Relaxed structures: Nb(110) on Ti-ended Ti2SC(0001) (211 MAX structure)

The metal film is strained to fit the substrate, and the learned potential PET-MAD placed it. DFT then relaxed the substrate's upper half and the film's two nearest planes, with the rest of the film rigid.

The substrate's slab alone (10 C, 10 S and 20 Ti atoms), relaxed in r2SCAN+rVV10:
40
Lattice="-4.7932 2.7673 0 -1.5977 -8.302 0 0 0 30.261" pbc="T T F"
S -4.793 -4.612 5.5
S -1.598 -4.612 5.5
S -3.196 -1.845 5.5
S -4.793 0.923 5.5
S -1.598 0.923 5.5
Ti -1.599 -6.457 7.005
Ti -3.196 -3.69 7.005
Ti -4.794 -0.922 7.005
Ti -1.599 -0.922 7.005
Ti -3.196 1.845 7.005
C -3.196 -5.534 8.259
C -4.793 -2.767 8.259
C -1.598 -2.767 8.259
C -3.196 0 8.259
C 0 0 8.259
Ti -4.793 -4.612 9.351
Ti -1.598 -4.612 9.351
Ti -3.195 -1.845 9.351
Ti -4.793 0.923 9.351
Ti -1.598 0.922 9.351
S -1.598 -6.457 11.041
S -3.195 -3.69 11.041
S -4.793 -0.922 11.041
S -1.598 -0.922 11.041
S -3.195 1.845 11.041
Ti -4.793 -4.612 12.718
Ti -1.598 -4.612 12.718
Ti -3.195 -1.845 12.718
Ti -4.793 0.922 12.718
Ti -1.598 0.922 12.718
C -3.195 -5.535 13.901
C -4.793 -2.768 13.901
C -1.598 -2.768 13.901
C -3.195 0 13.901
C 0 0 13.901
Ti -1.598 -6.457 14.904
Ti -3.196 -3.69 14.904
Ti -4.794 -0.923 14.904
Ti -1.598 -0.923 14.904
Ti -3.196 1.845 14.904

The strained film alone (24 Nb atoms), relaxed in r2SCAN+rVV10:
24
Lattice="-4.7932 2.7673 0 -1.5977 -8.302 0 0 0 30.261" pbc="T T F"
Nb -3.161 -6.322 17.101
Nb -5.557 -4.938 17.101
Nb -2.628 -3.554 17.101
Nb -5.024 -2.171 17.101
Nb -2.095 -0.787 17.101
Nb -4.492 0.597 17.101
Nb -1.698 -5.632 19.421
Nb -4.094 -4.248 19.421
Nb -1.165 -2.864 19.421
Nb -3.562 -1.48 19.421
Nb -0.633 -0.097 19.421
Nb -3.029 1.287 19.421
Nb -3.163 -6.325 21.806
Nb -5.56 -4.941 21.806
Nb -2.631 -3.558 21.806
Nb -5.027 -2.174 21.806
Nb -2.098 -0.79 21.806
Nb -4.495 0.593 21.806
Nb -1.699 -5.633 24.136
Nb -4.095 -4.25 24.136
Nb -1.166 -2.866 24.136
Nb -3.563 -1.482 24.136
Nb -0.634 -0.099 24.136
Nb -3.03 1.285 24.136
